Relaxed structures: amorphous SiO2/HfO2 with an oxide layer of 75% Ge and 25% Ag

Each slab has the added oxide between SiO2 below and HfO2 above. Learned potentials melted, quenched and relaxed it. DFT then relaxed only its middle, for up to 12 steps.

A slab (Ag2Ge6Hf24O109Si24), relaxed in r2SCAN:
165
Lattice="10.5 0 0 0 10.5 0 0 0 29" pbc="T T F"
O 3.506 0.895 5.325
O 6.03 0.002 5.452
O 0.724 1.404 5.475
O 8.492 1.073 5.553
O 3.828 8.836 5.764
Si 4.524 10.298 5.988
Si 2.151 1.126 6.207
Si 9.848 1.529 6.332
O 1.508 7.546 6.325
Si 7.138 0.727 6.397
O 4.62 3.964 6.437
O 7.426 4.479 6.381
O 1.972 4.996 6.534
O 9.909 5.659 6.615
O 9.697 3.078 6.739
Si 2.565 8.672 6.808
O 1.912 10.171 6.929
O 6.497 2.115 6.968
Si 6.124 3.7 7.04
Si 0.924 6.165 6.999
O 2.488 2.455 7.103
Si 3.104 3.962 7.104
Si 8.919 4.444 7.087
O 4.598 0.019 7.626
O 9.974 0.565 7.645
O 7.571 10.186 7.581
O 3.237 8.404 8.282
Si 8.942 10.105 8.463
O 6.092 4.233 8.583
O 3.309 4.565 8.569
O 0.801 6.593 8.568
O 8.658 4.427 8.705
O 9.435 8.549 8.698
Si 4.135 9.627 8.911
Si 10.402 7.497 9.538
O 2.966 0.094 9.558
Si 7.296 4.436 9.646
O 8.689 0.1 9.973
Si 3.071 4.255 10.129
O 5.224 9.437 10.106
O 2.783 2.681 10.331
O 9.374 6.602 10.364
O 7.085 5.787 10.546
O 7.206 3.135 10.623
O 1.804 5.147 10.563
O 1.017 7.804 10.717
Si 2.787 1.126 10.787
O 4.35 4.797 11.004
Si 8.112 6.794 11.341
O 7.801 8.446 11.385
Si 8.2 10.056 11.414
O 6.759 0.643 11.539
Si 1.607 6.467 11.485
Si 5.282 10.285 11.525
O 4.186 0.922 11.607
O 1.52 0.746 11.693
Si 6.961 2.398 12.029
O 3.072 6.825 12.082
Si 4.275 5.754 12.319
O 9.032 0.065 12.614
O 0.658 5.89 12.637
O 5.601 6.643 12.675
O 5.627 2.777 12.825
O 8.53 6.173 12.796
O 5.417 9.401 12.819
O 8.204 2.602 12.978
Ge 1.421 0.68 13.482
O 3.99 4.819 13.619
Si 9.94 6.104 13.645
O 0.527 2.128 13.774
Ge 5.403 7.98 13.825
O 2.796 10.192 13.794
Hf 9.149 1.421 14.232
Ge 4.864 3.415 14.281
O 10.16 7.555 14.254
O 0.074 10.287 14.463
O 3.896 7.869 14.665
O 3.576 2.357 14.754
O 10.037 4.968 14.799
O 6.878 8.079 14.795
O 7.569 0.505 15.044
Ge 10.413 8.812 15.373
O 5.772 3.782 15.691
Hf 3.228 9.661 15.658
Ag 6.604 5.918 15.787
Ag 3.631 5.957 15.813
Ge 7.069 9.593 15.878
O 1.998 0.835 15.966
O 9.429 2.725 16.042
O 1.575 3.539 16.03
Si 0.018 3.969 15.994
Si 2.632 2.286 16.105
O 1.491 8.62 16.132
O 8.895 8.918 16.244
O 5.249 9.58 16.151
O 3.565 2.246 17.448
O 10.182 4.619 17.472
O 3.936 4.872 17.648
O 7.136 9.886 17.703
O 6.988 2.115 17.85
O 7.073 4.636 17.814
O 6.924 7.432 17.811
O 3.425 7.49 17.835
O 3.339 9.95 17.803
O 10.471 7.359 17.883
Hf 8.609 3.279 18.048
Hf 5.27 3.369 17.986
Hf 5.162 8.528 18.191
Hf 1.65 8.531 18.317
Hf 8.775 8.484 18.334
O 10.452 9.92 18.332
Hf 6.942 0.677 19.313
Hf 3.283 0.855 19.272
O 1.454 1.727 19.268
O 9.052 1.653 19.251
Hf 0.062 5.782 19.298
Hf 3.416 5.859 19.305
O 5.104 1.803 19.415
Hf 6.924 5.965 19.352
Ge 0.058 0.724 19.537
O 8.72 6.924 19.625
O 5.183 7.041 19.598
O 1.706 7.053 19.65
O 8.822 4.394 19.744
O 1.728 4.6 19.743
O 5.312 9.797 19.713
O 5.278 4.477 19.763
O 8.443 9.716 19.872
O 1.913 9.78 19.887
O 3.478 0.425 21.434
O 6.982 0.426 21.435
O 10.483 0.428 21.43
O 3.47 5.677 21.426
O 6.974 5.676 21.422
O 10.485 5.676 21.426
O 3.481 3.15 21.626
O 6.986 3.151 21.623
O 10.484 3.15 21.628
O 3.477 8.401 21.627
O 6.979 8.4 21.618
O 10.478 8.402 21.621
Hf 1.732 4.267 21.914
Hf 5.231 4.266 21.908
Hf 8.735 4.265 21.91
Hf 1.728 9.518 21.914
Hf 5.229 9.518 21.918
Hf 8.73 9.518 21.914
Hf 3.483 1.681 23.017
Hf 6.984 1.683 23.017
Hf 10.484 1.679 23.018
Hf 3.475 6.928 23.011
Hf 6.977 6.93 23.006
Hf 10.478 6.932 23.011
O 1.73 0.387 23.389
O 5.232 0.388 23.39
O 8.737 0.387 23.387
O 1.734 2.83 23.444
O 5.235 2.83 23.437
O 8.733 2.831 23.444
O 1.728 5.638 23.388
O 5.225 5.637 23.377
O 8.728 5.64 23.378
O 1.724 8.08 23.441
O 5.229 8.078 23.439
O 8.725 8.08 23.438

A slab (Ag2Ge6Hf24O109Si24), relaxed in r2SCAN:
165
Lattice="10.5 0 0 0 10.5 0 0 0 29" pbc="T T F"
O 4.682 3.587 5.306
O 3.889 1.062 5.39
O 7.399 4.626 5.418
O 5.248 6.187 5.383
O 4.439 8.883 5.48
O 2.062 2.992 5.743
O 0.279 1.008 5.822
Si 5.783 4.693 5.801
Si 3.622 2.554 6.029
O 9.86 3.636 5.994
O 8.658 9.953 6.079
O 9.553 6.292 6.152
Si 5.192 7.603 6.178
Si 4.602 10.347 6.187
Si 0.587 2.57 6.314
Si 8.778 4.847 6.318
O 6.201 0.14 6.355
O 6.732 8.081 6.455
O 0.325 8.695 6.589
Si 10.162 10.208 6.62
Si 7.301 9.563 6.857
Si 10.303 7.266 7.243
O 5.727 4.439 7.394
O 4.367 7.405 7.548
O 3.867 2.398 7.649
O 4.069 10.345 7.732
O 0.714 2.523 7.93
O 8.222 4.952 7.865
O 1.017 6.368 7.859
O 10.142 0.188 8.174
O 9.318 7.638 8.487
O 7.586 9.566 8.46
Si 6.739 4.906 8.551
Si 4.22 1.172 8.674
Si 10.347 1.604 8.941
Si 4.479 6.776 9.022
O 8.836 2.092 9.22
O 5.944 6.136 9.236
Si 1.668 6.63 9.34
O 3.149 5.914 9.365
Si 8.524 8.697 9.493
O 5.527 1.335 9.61
O 6.748 3.726 9.617
O 1.871 8.243 9.613
O 3.229 0.295 9.806
O 4.409 8.169 9.924
O 0.795 1.756 10.243
Si 3.14 9.177 10.207
Si 8 2.983 10.277
O 0.68 5.891 10.392
O 7.804 7.59 10.441
O 9.169 9.814 10.538
O 9 4.185 10.677
Si 5.974 1.058 11.173
O 7.312 1.991 11.373
Si 10.207 5.026 11.352
O 6.359 10.014 11.554
Si 0.853 2.269 11.791
O 2.973 9.224 11.816
Ge 7.806 6.683 11.921
O 0.593 3.86 12.035
O 6.724 5.313 12.03
Si 9.629 10.346 12.042
O 4.827 1.344 12.246
O 9.418 6.098 12.31
O 0.416 9.47 12.334
O 10.088 1.393 12.35
O 2.307 2.018 12.436
O 4.347 3.811 12.373
Si 1.841 9.081 12.945
Si 6.965 9.431 12.95
Si 3.812 2.377 12.963
O 7.156 7.827 13.047
Ge 5.378 5.005 13.096
O 8.424 10.108 13.101
O 4.331 6.332 13.409
O 1.623 7.558 13.398
O 2.329 10.092 14.141
O 6.05 9.759 14.272
Hf 2.63 6.269 14.43
O 2.115 4.418 14.546
O 3.969 2.351 14.569
O 5.994 4.534 14.728
O 3.746 8.163 15.327
O 10.466 9.967 15.345
Ge 5.412 8.696 15.507
O 6.298 7.161 15.643
Ge 1.648 0.039 15.667
O 1.723 1.712 16.017
Hf 2.84 3.314 16.013
Ge 5.515 5.582 16.042
Ag 5.91 1.492 16.167
O 3.771 5.748 16.249
O 1.36 6.648 16.243
Ge 9.539 0.003 16.692
Ag 8.214 6.738 16.724
O 8.414 1.321 16.93
O 5.529 9.566 16.997
Hf 2.873 7.662 17.106
O 2.34 9.641 17.07
O 4.46 3.214 17.239
O 9.282 4.745 17.469
O 1.632 4.196 17.725
O 6.102 5.35 17.651
O 8.606 9.4 17.719
O 0.298 0.433 17.867
Hf 0.374 5.88 17.898
O 4.247 7.689 18.522
O 1.438 7.726 18.638
O 5.266 1.006 18.674
O 9.354 6.939 18.76
Hf 8.607 1.074 18.97
Hf 5.253 9.58 19.046
O 7.36 2.628 19.111
Hf 4.862 2.811 19.114
Hf 1.481 9.649 19.098
Hf 8.622 4.178 19.27
Hf 5.338 6.186 19.322
O 10.002 2.478 19.43
O 6.584 7.863 19.434
O 3.023 2.249 19.532
Hf 1.376 3.25 19.466
Hf 8.462 8.471 19.505
O 0.112 4.952 19.836
O 3.797 4.994 19.803
O 3.349 9.983 19.8
O 10.134 10 19.949
O 7.195 10.294 19.852
O 6.994 5.16 19.963
O 1.674 3.694 21.513
O 5.173 3.693 21.512
O 8.668 3.695 21.515
O 1.683 8.944 21.509
O 5.184 8.943 21.514
O 8.679 8.946 21.51
O 1.676 0.973 21.703
O 5.177 0.972 21.71
O 8.676 0.976 21.707
O 1.677 6.222 21.707
O 5.179 6.223 21.709
O 8.678 6.223 21.708
Hf 3.427 5.109 21.994
Hf 6.926 5.108 21.997
Hf 10.426 5.109 21.996
Hf 3.426 10.359 21.993
Hf 6.927 10.359 21.996
Hf 10.426 10.361 21.989
Hf 1.674 2.445 23.096
Hf 5.173 2.447 23.098
Hf 8.673 2.445 23.1
Hf 1.68 7.697 23.095
Hf 5.181 7.696 23.099
Hf 8.68 7.696 23.097
O 3.421 1.301 23.519
O 6.925 1.298 23.524
O 10.426 1.298 23.52
O 3.422 3.744 23.47
O 6.917 3.741 23.473
O 10.419 3.741 23.47
O 6.931 6.549 23.524
O 3.429 6.553 23.519
O 10.431 6.55 23.523
O 3.431 8.995 23.47
O 6.932 8.992 23.472
O 10.429 8.992 23.462

A slab (Ag2Ge6Hf24O109Si24), relaxed in r2SCAN:
165
Lattice="10.5 0 0 0 10.5 0 0 0 29" pbc="T T F"
O 6.951 3.549 5.394
O 6.337 0.711 5.464
O 8.089 6.135 5.72
O 4.456 2.57 5.765
O 9.718 8.455 5.777
Si 6.037 2.273 5.906
O 7.079 8.586 5.946
O 1.895 8.942 5.928
O 0.237 0.528 6.071
Si 8.378 7.651 6.312
O 2.039 2.406 6.401
Si 7.242 4.876 6.367
Si 0.393 9.435 6.37
O 4.548 9.423 6.436
Si 6.135 9.835 6.386
O 3.613 6.975 6.456
O 5.799 5.492 6.76
Si 3.227 8.515 6.783
O 9.952 2.892 6.892
Si 0.662 1.818 6.977
Si 3.451 2.865 7.02
O 3.433 4.455 7.303
Si 4.321 5.8 7.326
O 6.229 2.314 7.503
O 8.01 4.345 7.711
O 8.595 7.397 7.899
O 6.647 10.227 7.883
O 0.296 9.447 7.983
Si 8.977 3.139 8.175
O 3.767 2.085 8.438
O 2.76 8.645 8.357
Si 6.831 1.205 8.504
O 0.946 1.65 8.588
O 8.358 1.677 8.606
O 4.397 6.359 8.823
Si 1.286 8.733 9.045
O 0.512 7.299 9.222
O 9.946 3.659 9.335
Si 9.376 7.275 9.375
O 5.662 1.615 9.873
Si 4.004 2.226 9.972
Si 1.339 0.966 10.055
O 1.273 9.833 10.219
O 8.873 8.557 10.261
O 3.577 3.703 10.444
O 9.23 6.007 10.368
Si 4.615 6.482 10.404
O 2.862 1.258 10.583
O 4.913 8.065 10.619
O 7.551 0.297 10.709
Si 9.737 4.467 10.716
O 8.049 3.929 10.841
O 0.981 4.61 10.995
O 5.806 5.513 10.985
O 3.194 6.136 11.094
O 0.282 1.548 11.151
Si 2.556 4.668 11.344
Si 8.117 9.409 11.382
Ge 6.338 1.248 11.67
Si 6.739 4.361 11.666
O 5.087 0.013 11.939
O 5.862 2.974 11.943
Si 5.298 8.896 11.956
O 6.905 8.612 12.13
O 9.762 3.737 12.495
O 9.037 9.877 12.668
Ge 0.233 2.207 12.75
O 2.907 4.258 12.869
O 7.273 4.939 13.116
O 4.437 8.279 13.143
O 7.184 1.231 13.272
O 1.751 2.163 13.555
Si 8.509 0.47 13.836
Ge 8.835 4.656 13.853
O 9.937 5.985 13.888
O 9.752 1.488 13.951
O 2.491 6.567 13.981
Si 2.472 3.477 14.209
Si 3.899 7.234 14.255
Ag 9.018 8.156 14.289
O 5.037 6.081 14.456
Ag 5.769 2.526 14.827
O 0.861 8.335 15.063
O 1.411 4.228 15.215
Hf 0.919 6.274 15.223
O 3.632 3.204 15.298
O 8.581 3.82 15.315
O 8.211 10.392 15.271
O 7.767 6.663 15.516
O 2.807 0.229 15.643
O 3.75 8.137 15.622
Ge 6.181 5.96 15.728
Ge 2.255 9.088 15.719
O 6.148 4.409 16.579
O 2.447 5.969 16.786
O 10.287 6.135 16.964
O 9.348 1.931 17.128
Hf 2.692 3.828 17.134
O 9.56 8.976 17.136
O 6.809 1.798 17.16
O 1.485 2.166 17.221
Hf 8.035 3.515 17.225
O 5.761 6.869 17.183
Hf 8.297 0.186 17.321
O 6.998 9.076 17.313
Hf 8.238 7.418 17.429
O 1.931 9.133 17.498
Hf 2.799 0.656 17.605
O 3.931 2.422 17.935
O 8.024 5.466 18.06
Ge 3.011 6.578 18.33
O 4.502 0.036 18.476
O 3.938 5.025 18.489
Hf 0.13 2.07 18.735
Hf 5.944 5.531 18.739
Hf 5.651 1.806 18.788
Hf 5.658 8.924 18.784
Hf 0.278 9.028 18.76
O 9.637 0.222 18.942
O 9.368 3.651 18.918
Hf 10.233 5.507 18.883
O 1.406 4.024 18.978
O 9.527 7.42 19.148
O 4.179 7.596 19.059
O 6.607 3.628 19.177
O 1.555 7.033 19.224
O 6.918 0.23 19.287
O 1.629 0.405 19.272
O 6.903 7.318 19.332
O 0.425 2.035 20.914
O 5.673 2.036 20.921
O 0.425 5.536 20.916
O 5.674 5.535 20.922
O 0.425 9.035 20.916
O 5.675 9.035 20.921
O 2.952 2.03 21.116
O 8.2 2.031 21.117
O 2.952 5.531 21.115
O 8.201 5.532 21.116
O 2.953 9.031 21.113
O 8.203 9.03 21.117
Hf 1.84 0.281 21.4
Hf 7.089 0.28 21.406
Hf 1.839 3.781 21.399
Hf 7.088 3.781 21.405
Hf 1.839 7.281 21.399
Hf 7.088 7.281 21.405
Hf 4.425 2.029 22.506
Hf 9.677 2.03 22.5
Hf 4.424 5.53 22.505
Hf 9.676 5.53 22.501
Hf 4.424 9.029 22.504
Hf 9.677 9.029 22.503
O 0.472 0.284 22.873
O 3.28 0.28 22.928
O 5.72 0.282 22.878
O 8.532 0.28 22.928
O 0.472 3.782 22.872
O 3.279 3.781 22.927
O 5.721 3.782 22.879
O 8.532 3.781 22.927
O 0.472 7.283 22.873
O 3.279 7.28 22.926
O 5.72 7.284 22.879
O 8.531 7.28 22.93

A slab (Ag2Ge6Hf24O109Si24), relaxed in r2SCAN:
165
Lattice="10.5 0 0 0 10.5 0 0 0 29" pbc="T T F"
O 7.549 8.555 5.244
O 9.002 6.321 5.425
O 10.416 8.448 5.38
O 5.518 10.246 5.588
O 6.22 2.295 5.775
Si 8.935 7.883 5.785
O 3.552 1.296 5.885
O 8.865 1.651 5.968
O 2.024 6.709 6.037
O 2.268 9.375 5.997
O 0.997 1.225 6.113
O 8.237 4.099 6.235
O 0.493 4.634 6.183
Si 5.123 1.172 6.265
Si 1.264 8.144 6.284
Si 6.49 9.203 6.322
Si 2.34 0.419 6.519
Si 7.66 2.62 6.487
Si 9.44 5.14 6.453
Si 10.136 1.412 6.938
Si 1.809 5.321 6.904
O 3.163 4.462 7.206
O 5.609 8.139 7.178
O 8.773 8.165 7.393
O 7.305 10.165 7.371
O 9.89 0.076 7.817
O 0.75 8.021 7.833
O 5.156 1.197 7.903
O 9.471 5.821 7.931
O 10.246 2.674 7.967
O 2.434 0.303 8.129
O 7.465 2.416 8.091
Si 8.641 9.618 8.095
O 1.423 5.681 8.457
O 5.323 3.706 8.603
Si 4.047 4.688 8.598
O 4.529 6.225 8.609
Si 0.167 6.698 8.629
Si 5.025 7.752 8.654
Si 6.013 2.256 8.8
O 3.753 8.69 9.07
Si 2.964 10.096 9.456
Si 10.308 2.638 9.613
O 3.203 3.833 9.746
O 8.292 9.485 9.681
O 6.143 7.967 9.789
O 1.252 2.084 10.037
O 10.332 7.115 10.101
O 3.593 0.95 10.204
O 9.111 1.767 10.341
O 10.14 4.13 10.266
O 1.694 9.565 10.303
O 6.425 1.971 10.353
Si 2.795 2.397 10.454
Si 7.264 8.693 10.682
Si 7.788 2.128 11.246
O 8.12 7.567 11.436
Si 9.68 7.251 11.555
O 8.092 3.647 11.814
Si 9.59 4.296 11.792
O 6.616 9.572 11.88
O 2.925 2.692 12.026
Ge 1.526 9.236 11.984
O 9.703 5.817 12.29
O 0.036 8.383 12.3
O 3.013 8.366 12.409
O 7.619 1.27 12.62
O 2.879 5.457 12.626
O 1.285 0.305 12.698
O 0.081 3.518 12.832
Si 7.171 10.304 13.244
Hf 2.002 3.799 13.294
Ge 2.982 6.962 13.447
O 8.441 9.598 13.924
O 1.378 7.12 14.177
Ge 1.375 0.559 14.418
O 6.023 10.42 14.434
Ag 9.192 2.415 14.453
O 1.935 2.215 14.627
O 4.231 6.805 14.708
O 2.298 9.747 15.045
O 10.343 0.477 15.26
O 4.529 3.211 15.261
O 2.049 4.7 15.298
O 7.059 4.788 15.513
O 7.35 2.02 15.734
Ge 6.147 3.3 15.796
O 9.858 5.427 15.824
Hf 9.132 9.423 15.813
Hf 1.054 6.404 15.876
Si 5.966 9.8 15.964
O 4.557 8.98 16.118
Si 4.285 7.38 16.229
O 7.216 8.81 16.167
Hf 2.804 3.16 16.369
Ge 8.391 5.01 16.634
O 0.191 8.245 16.596
O 2.723 7.321 16.82
O 2.76 1.119 16.917
Hf 2.122 9.46 17.004
O 5.891 0.284 17.321
O 5.291 6.78 17.336
O 8.707 0.033 17.441
O 8.75 3.517 17.54
O 6.058 3.21 17.593
O 8.186 6.453 17.624
O 1.121 3.024 17.707
Hf 7.527 1.695 17.869
O 3.572 4.178 17.959
O 0.829 0.08 18.105
Ge 1.891 1.551 18.485
O 3.343 9.425 18.566
Hf 6.606 6.989 18.822
Hf 4.874 3.441 19.208
Hf 10.037 3.516 19.224
Hf 4.845 10.429 19.197
O 3.535 1.697 19.303
O 8.888 1.668 19.347
Ag 3.093 6.225 19.294
Hf 9.836 6.809 19.331
O 8.508 8.374 19.276
Hf 9.693 10.103 19.271
O 6.12 1.672 19.609
O 0.857 5.302 19.556
O 5.917 8.722 19.641
O 8.854 5.133 19.68
O 5.914 5.245 19.653
O 0.554 8.548 19.715
O 0.828 1.857 19.855
O 4.787 3.438 21.36
O 10.039 3.441 21.351
O 4.788 6.934 21.36
O 10.039 6.933 21.35
O 4.792 10.434 21.358
O 10.042 10.433 21.35
O 2.069 10.43 21.549
O 2.067 3.429 21.552
O 7.314 3.433 21.555
O 2.067 6.929 21.554
O 7.316 6.932 21.556
O 7.316 10.432 21.551
Hf 0.957 1.679 21.834
Hf 6.204 1.682 21.844
Hf 0.953 5.18 21.837
Hf 6.201 5.183 21.845
Hf 0.956 8.678 21.835
Hf 6.205 8.683 21.843
Hf 3.537 3.428 22.944
Hf 8.791 3.433 22.938
Hf 3.538 6.928 22.944
Hf 8.792 6.93 22.939
Hf 3.539 10.428 22.942
Hf 8.793 10.431 22.936
O 4.835 1.682 23.316
O 10.086 1.684 23.304
O 4.832 5.183 23.319
O 10.085 5.185 23.311
O 4.834 8.681 23.315
O 10.087 8.681 23.306
O 2.392 1.677 23.366
O 7.647 1.681 23.365
O 2.391 5.177 23.367
O 7.645 5.182 23.368
O 2.392 8.68 23.366
O 7.646 8.683 23.366

A slab (Ag2Ge6Hf24O109Si24), relaxed in r2SCAN:
165
Lattice="10.5 0 0 0 10.5 0 0 0 29" pbc="T T F"
O 5.884 4.93 5.311
O 6.747 2.186 5.397
O 7.482 9.965 5.463
O 4.007 6.961 5.596
O 6.456 7.503 5.609
O 4.28 2.982 5.76
O 2.08 8.963 5.803
O 2.395 1.121 5.879
O 1.597 6.34 5.933
Si 5.82 3.424 5.967
O 1.711 3.65 5.963
Si 5.43 6.338 6.039
Si 7.099 0.85 6.264
Si 2.645 7.499 6.285
O 8.898 7.745 6.322
Si 7.484 8.54 6.275
Si 2.865 2.581 6.4
O 9.919 5.189 6.383
Si 1.023 4.974 6.574
Si 1.762 10.338 6.634
O 0.201 0.15 6.963
O 5.765 0.5 7.163
Si 9.241 6.435 7.212
O 8.332 1.097 7.284
O 6.34 3.605 7.508
O 5.428 6.012 7.654
O 7.07 8.876 7.823
O 7.943 5.783 7.903
O 2.886 7.628 7.89
O 3.097 2.569 7.999
Si 9.657 0.679 8.094
O 2.472 10.2 8.078
O 1.308 4.886 8.176
Si 6.574 5.019 8.29
O 10.321 6.966 8.333
Si 6.027 9.979 8.414
Si 3.154 8.936 8.812
O 10.076 2.051 8.888
O 4.735 9.194 8.942
O 9.633 9.885 9.065
Si 0.469 5.776 9.3
Si 3.09 3.113 9.51
O 6.628 0.23 9.745
O 3.796 4.566 9.753
O 6.497 4.918 9.896
O 1.579 3.072 10.083
Si 0.347 2.089 10.313
O 9.824 5.058 10.259
O 1.516 6.419 10.322
O 2.627 8.786 10.304
O 3.871 2.1 10.52
Si 10.052 9.894 10.633
O 0.673 0.575 10.802
Ge 5.066 5.017 10.937
Si 1.644 7.806 11.109
O 0.194 8.531 11.23
Si 7.131 0.183 11.299
O 8.676 10.243 11.329
O 9.872 2.7 11.428
Si 9.609 4.273 11.708
O 7.141 1.621 12.082
Si 3.944 2.626 12.065
O 5.223 3.672 12.12
O 6.308 9.619 12.223
O 2.68 3.558 12.435
O 8.111 4.262 12.411
Ag 5.11 7.23 12.392
O 2.425 7.504 12.472
O 0.285 4.779 12.71
O 4.017 1.297 12.944
Ge 7.556 2.793 13.33
Si 1.613 4.204 13.476
O 8.892 9.53 13.752
Si 2.298 7.107 14.064
Hf 6.995 9.369 14.145
O 2.294 5.496 14.173
Si 3.67 0.667 14.381
O 9.019 2.718 14.381
O 1.308 3.059 14.533
O 6.271 7.594 14.514
O 2.177 0.129 14.624
O 6.39 2.465 14.613
O 0.994 7.8 14.622
O 3.675 7.657 14.672
O 4.922 10.161 14.757
Hf 10.337 9.348 15.022
O 3.804 1.77 15.59
Ag 6.511 6.105 15.928
O 0.014 0.55 16.011
Hf 1.546 1.769 16.005
Ge 9.135 3.275 16.026
O 7.149 10.215 15.981
O 8.731 5.012 16.24
O 9.184 8.384 16.224
Hf 5.836 1.389 16.287
Hf 4.385 8.585 16.303
O 0.111 3.082 16.93
O 7.89 2.383 16.998
O 5.908 7.725 17.256
O 2.957 7.688 17.352
O 4.747 10.313 17.428
O 5.013 2.655 17.701
O 6.593 4.868 17.658
Hf 8.062 9.043 17.653
O 2.163 0.658 17.795
O 2.385 3.337 17.848
Ge 8.307 5.376 17.994
O 7.08 0.406 18.342
O 8.097 7.066 18.364
Ge 3.242 1.955 18.501
Ge 8.22 1.742 18.642
O 9.622 9.759 18.582
O 9.465 4.565 18.934
Hf 0.738 3.696 19.142
O 9.846 1.799 19.232
Hf 2.822 7.147 19.218
Hf 0.729 0.076 19.296
Hf 5.589 3.871 19.303
O 4.464 5.71 19.267
Hf 6.074 7.043 19.294
Hf 5.342 10.249 19.404
O 4.449 8.442 19.532
O 1.752 5.403 19.703
O 6.942 8.887 19.741
O 4.38 1.573 19.783
O 7.114 2.484 19.765
O 1.781 8.894 19.778
O 1.77 1.942 19.857
O 6.998 5.301 19.904
O 0.549 0.162 21.456
O 5.8 0.16 21.458
O 0.545 3.65 21.466
O 5.796 3.649 21.46
O 0.547 7.148 21.456
O 5.798 7.15 21.453
O 3.073 0.152 21.647
O 3.069 7.146 21.644
O 8.323 0.156 21.654
O 3.07 3.648 21.66
O 8.321 3.653 21.663
O 8.32 7.154 21.651
Hf 1.954 1.9 21.946
Hf 7.205 1.903 21.948
Hf 1.953 5.397 21.945
Hf 7.205 5.402 21.943
Hf 1.958 8.9 21.933
Hf 7.208 8.904 21.941
Hf 4.539 0.149 23.037
Hf 9.793 0.153 23.041
Hf 4.541 3.647 23.043
Hf 9.789 3.652 23.049
Hf 4.538 7.147 23.033
Hf 9.789 7.153 23.038
O 0.581 1.899 23.42
O 5.829 1.901 23.417
O 0.58 5.404 23.417
O 5.829 5.401 23.409
O 0.581 8.904 23.4
O 5.829 8.9 23.405
O 3.39 1.895 23.472
O 8.642 1.902 23.477
O 3.391 5.402 23.469
O 8.64 5.407 23.471
O 3.39 8.897 23.458
O 8.642 8.903 23.469
